Relaxed structures from a DFT study of the gas-phase ligand exchange Ni(CH2CHCH2)Cp + Al(CH3)2Cl → NiCpCl + Al(CH2CHCH2)(CH3)2

They can include metastable forms and fragments. Learned potentials proposed many of the starting structures.

The reactants' complex (1 Al, 10 C, 1 Cl, 16 H and 1 Ni atoms, singlet), relaxed in ωB97X-D3(BJ):
29
pbc="F F F"
Ni -0.356 -0.415 -0.987
C -1.657 0.677 -2.02
H -1.795 0.08 -2.928
H -1.463 1.743 -2.16
C -2.204 0.237 -0.796
H -2.381 0.955 0.007
C -2.144 -1.15 -0.533
H -2.317 -1.867 -1.343
H -2.347 -1.513 0.477
C 1.369 -0.286 -2.157
H 1.445 0.305 -3.07
C 1.696 0.187 -0.841
H 2.1 1.171 -0.609
C 1.457 -0.879 0.07
H 1.694 -0.901 1.132
C 0.975 -2 -0.694
H 0.701 -2.969 -0.278
C 0.998 -1.655 -2.071
H 0.716 -2.301 -2.902
Al 0.21 1.188 1.382
C 1.961 1.496 2.203
H 1.842 2.353 2.89
H 2.774 1.764 1.51
H 2.307 0.646 2.816
C -1.095 0.196 2.45
H -1.032 0.579 3.485
H -0.851 -0.879 2.494
H -2.144 0.292 2.135
Cl -0.459 2.948 0.34

An intermediate (1 Al, 10 C, 1 Cl, 16 H and 1 Ni atoms, singlet), relaxed in ωB97X-D3(BJ):
29
pbc="F F F"
Ni 0.9 -0.905 0.338
C -0.718 -2.196 0.557
H -0.989 -2.199 1.617
H -0.284 -3.118 0.162
C -1.39 -1.339 -0.307
H -1.2 -1.477 -1.381
C -2.305 -0.285 0.061
H -2.834 -0.481 1.006
H -3.002 -0.024 -0.748
C 2.565 0.119 -0.57
H 2.648 1.205 -0.579
C 3.048 -0.751 0.482
H 3.555 -0.419 1.387
C 2.723 -2.075 0.147
H 2.928 -2.967 0.738
C 1.966 -2.023 -1.073
H 1.542 -2.883 -1.592
C 1.954 -0.674 -1.556
H 1.481 -0.323 -2.472
Al -1.333 1.474 0.455
C -0.407 2.207 -1.118
H 0.441 2.851 -0.828
H -1.097 2.839 -1.705
H -0.016 1.436 -1.801
C -2.436 2.662 1.558
H -3.323 3.02 1.005
H -1.876 3.558 1.877
H -2.802 2.164 2.473
Cl 0.264 0.605 1.868
